Relaxed point defects in MgMoO4 (C2/m)

Each is one defect in a periodic cell, named by the atoms that it adds and removes. Nearby atoms may have rearranged, and its site needn't be the most stable one. Unless it was free, the lattice is the bulk crystal's, which may come from another functional.

One interstitial H atom (HMg16Mo16O64, atomic moments summing to 0.9 μB), loosely relaxed in r2SCAN:
97
Lattice="-8.2266 0 -6.7168 2.0625 -9.2774 -6.7322 -2.0625 -9.2774 6.7322" pbc="T T T"
Mo -4.217 -9.283 -10.735
O -5.879 -6.014 -9.998
O -5.823 -12.401 -9.892
O -5.814 -9.319 -9.817
O -7.371 -7.86 -8.06
O -7.403 -10.72 -8.029
O -4.898 -13.986 -7.73
Mg -5.868 -9.298 -7.692
O -4.846 -4.689 -7.692
O -4.355 -7.917 -7.474
O -4.294 -10.597 -7.443
Mo -3.063 -11.582 -6.714
Mo -8.211 -6.961 -6.737
Mo -3.115 -6.943 -6.746
Mo -8.203 -2.325 -6.703
O -7.032 -12.63 -5.987
O -1.801 -10.606 -6.011
O -1.888 -7.943 -6.039
O -6.982 -5.957 -6.034
O -6.94 -3.274 -5.976
O -7.117 -15.384 -5.909
Mg -5.512 -13.992 -5.821
O -6.455 -9.288 -5.757
Mg -0.283 -9.219 -5.74
Mg -5.426 -4.627 -5.742
O -3.94 -15.328 -5.425
O -3.918 -12.499 -5.426
O 1.194 -10.705 -5.438
O -3.92 -6.044 -5.401
O -3.907 -3.187 -5.375
O 1.196 -7.863 -5.328
H -7.415 -15.469 -4.967
Mo -1.139 -13.941 -3.987
Mo -6.269 -9.271 -4.012
Mo -1.135 -4.626 -4.003
O -5.507 -17.045 -3.637
O -5.496 -13.897 -3.638
O -5.397 -10.699 -3.552
O -0.343 -9.296 -3.604
O -5.457 -7.8 -3.569
O -5.457 -4.613 -3.613
O -0.256 -12.517 -3.536
O -0.311 -6.079 -3.543
O -5.318 -1.359 -3.486
Mg -4.135 -15.565 -3.387
Mg -4.113 -12.254 -3.386
Mg -9.254 -10.917 -3.353
Mg 1.02 -10.936 -3.373
Mg -9.194 -7.589 -3.364
Mg 1.028 -7.608 -3.374
Mg -4.108 -6.293 -3.36
O -7.948 -6.001 -3.3
Mg -4.068 -2.939 -3.315
O -2.844 -17.139 -3.24
O -2.775 -10.752 -3.157
O -2.811 -7.855 -3.19
O -2.765 -13.91 -3.115
O -7.897 -12.407 -3.095
O -7.874 -9.302 -3.118
O -2.735 -4.605 -3.085
O -2.682 -1.423 -2.886
Mo -7.077 -13.877 -2.701
Mo -1.951 -9.288 -2.718
Mo -7.084 -4.607 -2.747
O -9.282 -7.827 -1.355
O -4.35 -15.326 -1.346
O -4.342 -12.48 -1.317
O -9.513 -10.668 -1.319
O -4.295 -6.047 -1.323
O -4.317 -3.237 -1.295
Mg -2.851 -13.887 -0.961
O -1.766 -9.265 -0.973
O -1.578 -18.138 -0.927
Mg -7.916 -9.26 -0.944
Mg -2.771 -4.642 -0.943
O -1.421 -15.265 -0.761
O -1.27 -12.581 -0.733
O -6.398 -10.626 -0.715
O -6.306 -7.979 -0.718
O -1.24 -6.002 -0.739
O -1.193 -3.336 -0.704
Mo -0.253 -16.418 -0.212
Mo -5.148 -11.574 0.022
Mo -0.023 -11.62 -0.001
Mo -5.12 -6.944 0.007
O -3.924 -10.572 0.748
O -3.865 -7.885 0.754
O -3.42 -13.891 0.988
O -8.526 -9.423 0.992
Mg -2.348 -9.251 0.957
O -3.371 -4.659 0.997
O -0.849 -10.702 1.316
O -0.797 -7.863 1.315
O -2.392 -9.225 3.093
O -2.316 -12.47 3.164
O -2.385 -6.128 3.198
Mo -3.944 -9.179 4.058

One interstitial H atom (HMg32Mo32O128, charge -1), loosely relaxed in r2SCAN:
193
Lattice="-4.1249 0 13.4644 8.2266 9.2774 6.7168 -8.2266 9.2774 -6.7168" pbc="T T T"
Mo -6.3 9.277 -4.002
O -5.445 7.832 -3.559
O -5.446 10.721 -3.568
Mg -4.136 6.295 -3.36
O -7.904 9.276 -3.093
O -4.331 12.494 -1.359
O -4.318 6.056 -1.318
Mg -2.798 4.638 -0.96
O -1.783 9.263 -0.979
Mg -2.811 13.918 -0.951
Mg -7.934 9.288 -0.948
O -1.256 12.569 -0.769
O -1.253 15.262 -0.772
O -1.25 3.302 -0.727
O -1.252 5.977 -0.727
O -6.385 7.943 -0.711
O -6.381 10.618 -0.747
Mo -0.012 2.318 -0.004
Mo -5.15 6.957 0.008
Mo -0.013 6.959 -0.005
Mo -5.158 11.611 -0.015
Mo -0.025 11.613 -0.006
Mo -0.024 16.218 -0.004
O -3.912 7.936 0.729
O -3.924 10.625 0.712
O -3.573 13.933 0.91
O -3.395 4.638 0.976
O -8.516 9.323 1.001
Mg -2.376 9.296 0.963
O -0.846 1.414 1.315
O -5.981 6.056 1.333
O -0.845 7.862 1.314
O -0.851 10.704 1.315
O -6.036 12.482 1.294
O -0.852 17.126 1.316
H -1.401 13.929 1.85
Mo -3.013 13.922 2.6
Mo -3.213 4.639 2.723
Mo -8.332 9.321 2.749
Mo 1.925 9.279 2.713
O 2.734 4.638 3.074
O 2.781 7.835 3.147
O -2.408 9.258 3.097
O 2.723 13.916 3.093
O -2.356 3.199 3.167
O -2.358 6.08 3.166
O -7.478 7.874 3.191
O 2.779 10.725 3.156
O -7.486 10.765 3.188
O -2.494 12.366 3.244
O -2.496 15.473 3.261
Mg -1.041 1.655 3.359
Mg -6.19 6.304 3.372
Mg -1.04 7.622 3.359
Mg -1.09 10.967 3.372
Mg -6.074 12.316 3.354
Mg 4.09 12.26 3.357
Mg -1.089 16.867 3.374
O 0.278 3.194 3.536
O 0.277 6.082 3.536
O -4.819 4.639 3.633
O -4.838 7.788 3.576
O 0.322 9.278 3.623
O -4.893 10.657 3.569
O 0.26 12.468 3.599
O -4.781 13.917 3.623
O 0.262 15.367 3.6
O -9.948 9.297 3.651
Mo 1.128 4.638 3.984
Mo -4.008 9.245 4.02
Mo 1.115 13.917 4.011
O -1.236 1.429 5.404
O -6.387 6.053 5.415
O 3.893 6.06 5.353
O -1.234 7.847 5.403
O -1.232 10.674 5.431
O -6.382 12.489 5.411
O 3.91 12.497 5.4
O -1.231 17.158 5.434
O 1.295 4.638 5.73
O 6.442 9.293 5.738
Mg -4.811 13.917 5.681
Mg -4.862 4.638 5.77
Mg -10.007 9.275 5.786
O -3.82 9.252 5.768
Mg 0.294 9.264 5.769
O 1.332 13.916 5.755
O -3.319 3.3 6.003
O -3.321 5.979 6.002
O -8.456 7.934 6.025
O 1.854 7.939 5.973
O -8.454 10.61 6.015
O 1.838 10.614 6.004
O -3.289 12.566 6.061
O -3.292 15.268 6.065
Mo -2.08 2.32 6.727
Mo 3.072 6.94 6.704
Mo -7.217 6.953 6.742
Mo -2.08 6.957 6.727
Mo -7.208 11.593 6.727
Mo 3.075 11.597 6.725
Mo -2.05 11.582 6.758
Mo -2.051 16.25 6.76
O -0.852 3.31 7.448
O -0.855 5.965 7.448
O 4.308 7.924 7.432
O 4.31 10.614 7.446
O -5.976 7.931 7.463
O -5.973 10.608 7.455
O -0.805 12.564 7.475
O -0.807 15.267 7.478
O -5.459 4.637 7.709
Mg 0.71 4.639 7.68
O -0.29 9.231 7.716
O -10.61 9.284 7.717
Mg -4.424 9.279 7.697
Mg 5.85 9.258 7.681
O -5.442 13.915 7.673
Mg 0.72 13.916 7.686
O 2.186 6.075 8.012
O -8.046 12.498 8.05
O -2.91 1.428 8.058
O -8.049 6.05 8.064
O -2.91 7.85 8.057
O -2.883 10.666 8.073
O 2.245 12.498 8.05
O -2.882 17.167 8.075
Mo -5.264 13.916 9.418
Mo -5.278 4.638 9.457
Mo -0.107 9.234 9.464
O 0.672 4.638 9.817
O -4.468 9.267 9.839
O 5.819 9.298 9.815
O 0.677 13.916 9.832
O -4.426 3.196 9.904
O -4.427 6.081 9.903
O 0.738 7.79 9.905
O 0.748 10.682 9.906
O -4.412 12.469 9.864
O -4.412 15.363 9.862
Mg -3.096 1.665 10.098
Mg 2.15 6.24 10.071
Mg -3.096 7.612 10.097
Mg -3.098 10.931 10.104
Mg -8.24 12.255 10.087
Mg 2.036 12.251 10.089
Mg -3.098 16.901 10.106
O -1.783 3.196 10.286
O -1.785 6.078 10.285
O -6.929 7.82 10.291
O 3.333 7.898 10.287
O -6.931 10.706 10.287
O 3.389 10.768 10.294
O -1.778 12.468 10.31
O -6.87 13.916 10.33
O -1.778 15.364 10.311
O -6.885 4.638 10.364
O -1.722 9.258 10.367
Mo -0.921 4.638 10.727
Mo -6.08 9.265 10.739
Mo 4.218 9.31 10.738
Mo -0.928 13.916 10.744
O -3.306 1.418 12.137
O 1.843 6.066 12.128
O -3.306 7.859 12.137
O -3.314 10.69 12.146
O 1.839 12.501 12.132
O -3.313 17.142 12.148
O -0.742 4.639 12.475
Mg -1.781 9.28 12.501
O 4.407 9.303 12.486
O -0.733 13.916 12.488
O -0.226 7.947 12.732
O -0.231 10.622 12.74
Mo 1.018 6.962 13.445
Mo 1.009 11.602 13.458
O -2.897 3.3 14.178
O -2.899 5.975 14.178
O 2.255 7.945 14.173
O 2.248 10.622 14.179
O -2.89 12.579 14.165
O -2.888 15.253 14.167
Mg -1.339 4.638 14.405
O -2.384 9.271 14.432
Mg 3.802 9.276 14.414
Mg -1.36 13.916 14.42
O 0.18 6.057 14.767
O 0.177 12.504 14.781
O 3.758 9.288 16.557
Mg -0.015 6.3 16.803
O 1.297 7.847 17.005
O 1.296 10.734 17.007
Mo 2.146 9.289 17.456
